Computed properties of Fr3HCl2 (P-3m1)

The starting structure is a guess, made by putting other elements into another crystal's structure, with its cell estimated from like compounds, by learned potentials and a fit to DFT's volumes.

Structure relaxed by HSE06 in our DFT code. Relaxed separately: r2SCAN (our DFT code) and r2SCAN+SOC (our DFT code).

Computing times, on virtual CPUs of a shared AMD EPYC server
Method | k-points | One run
HSE06 (our DFT code) | 6×6×2 | 54 s on 2 CPUs
r2SCAN (our DFT code) | 6×6×2 | 24 s on 1 CPU
HLE17 (VASP) | 6×6×2 | not given
r2SCAN+SOC (our DFT code) | 6×6×2 | 44 s on 1 CPU
HSEsol (our DFT code) | 5×5×2 | 47 s on 2 CPUs
HSE06+BSE (VASP) | 6×6×2 | not given
One run is the wall time to compute the 6-atom cell from scratch, at fixed geometry with those k-points, plus any analysis of its bands, orbitals and charges, which differs between methods. Semilocal runs correct the energies, forces and stresses of HSEsol (our DFT code) for a coarse k-mesh, and a single run's time leaves them out. The time of a method with +BSE in its name includes its semilocal bands and screening, but not the run whose gap it borrows.

data_Fr3HCl2
_symmetry_space_group_name_H-M 'P-3m1'
_symmetry_Int_Tables_number 164
_cell_length_a 4.94
_cell_length_b 4.94
_cell_length_c 12.168
_cell_angle_alpha 90
_cell_angle_beta 90
_cell_angle_gamma 120
loop_
_atom_site_label
_atom_site_fract_x
_atom_site_fract_y
_atom_site_fract_z
H1 0 0 0.5
Cl1 0.6667 0.3333 0.1759
Fr1 0 0 0
Fr2 0.3333 0.6667 0.3518

Band gap (eV): HSE06 gives 3.58, r2SCAN gives 3.06, r2SCAN+SOC gives 3.05
Formation energy (eV/atom): HSE06 gives −1.367, r2SCAN gives −1.504, r2SCAN+SOC gives −1.505
Volume per atom (Å³): HSE06 gives 42.86, r2SCAN gives 42.26, r2SCAN+SOC gives 42.10
Bulk modulus (GPa): HSE06 gives 11, r2SCAN gives 11
Harmonic-mean electron mass (m_e): r2SCAN gives 0.445, r2SCAN+SOC gives 0.445
Shear modulus (GPa): HSE06 gives 6, r2SCAN gives 6

In HSE06 the gap is indirect. The machine-learned potential PET-MAD-S 1.6+D3(BJ) disagrees on the volume per atom, giving 38.75 Å³. Excitons were added by the Bethe-Salpeter equation (HSE06+BSE, in VASP), on r2SCAN bands moved rigidly to the gap of HSE06. In tests, such excitons' binding energies lay 10 to 90% above those of published calculations. The ions are held still. In a polar crystal their screening weakens the real binding, at times severalfold if it is well under 1 eV. The equation's k-mesh and limited bands can put its refractive index 5% off, or 10% near the absorption edge. HSE06's gap is often 1 to 3 eV too narrow in a wide-gap crystal, and about 1 eV in a thin film, which puts the excitons too low by as much, and an index up to 15% too high. In HSE06+BSE, the lowest direct exciton's binding energy is 1.02 eV, the lowest bright exciton's energy is 2.93 eV and the mean refractive index at 589 nm is 1.88. The binding energy counts from the smallest direct gap, and that exciton is bright.

At 0 K, PBEsol in our DFT code finds no imaginary vibration at the zone centre.